Relaxed crystal structures

HfP2S2 (P-3m1), relaxed in r2SCAN+rVV10:
{"group": "P-3m1", "cell": {"a": 3.487, "c": 10.295}, "sites": [["Hf", "1a", 0, 0, 0], ["S", "2d", "1/3", "2/3", 0.1461], ["P", "2d", "2/3", "1/3", 0.4425]]}

HfAsPS2 (P3m1), relaxed in r2SCAN+rVV10:
{"group": "P3m1", "cell": {"a": 3.549, "c": 10.398}, "sites": [["Hf", "1a", 0, 0, 0], ["S", "1b", "1/3", "2/3", 0.1425], ["S", "1c", "2/3", "1/3", 0.8584], ["As", "1c", "2/3", "1/3", 0.4413], ["P", "1b", "1/3", "2/3", 0.5638]]}

MoP4 (C2/c), relaxed in r2SCAN+rVV10:
{"group": "C2/c", "cell": {"a": 5.315, "b": 11.145, "c": 5.84, "beta": 110.73}, "sites": [["Mo", "4e", 0, 0.9408, 0.25], ["P", "8f", 0.2205, 0.4061, 0.8165], ["P", "8f", 0.2779, 0.7774, 0.1892]]}

Hf2As3PS4 (R3m), relaxed in r2SCAN+rVV10:
{"group": "R3m", "cell": {"a": 3.579, "c": 63.727}, "sites": [["Hf", "3a", 0, 0, 0], ["Hf", "3a", 0, 0, 0.5011], ["S", "3a", 0, 0, 0.3563], ["S", "3a", 0, 0, 0.1449], ["S", "3a", 0, 0, 0.8574], ["S", "3a", 0, 0, 0.6438], ["As", "3a", 0, 0, 0.0732], ["As", "3a", 0, 0, 0.428], ["As", "3a", 0, 0, 0.5743], ["P", "3a", 0, 0, 0.9275]]}

HfAsPS2 (R3m), relaxed in r2SCAN+rVV10:
{"group": "R3m", "cell": {"a": 3.554, "c": 31.906}, "sites": [["Hf", "3a", 0, 0, 0], ["S", "3a", 0, 0, 0.3797], ["S", "3a", 0, 0, 0.6206], ["As", "3a", 0, 0, 0.1475], ["P", "3a", 0, 0, 0.854]]}

Hf3As4P2S6 (C2/m), relaxed in r2SCAN+rVV10:
{"group": "C2/m", "cell": {"a": 6.177, "b": 10.713, "c": 10.825, "beta": 100.95}, "sites": [["Hf", "2a", 0, 0, 0], ["Hf", "4g", 0, 0.3333, 0], ["S", "4i", 0.7126, 0, 0.1379], ["S", "8j", 0.7125, 0.3334, 0.1381], ["P", "4i", 0.1379, 0, 0.4442], ["As", "8j", 0.1503, 0.338, 0.4361]]}
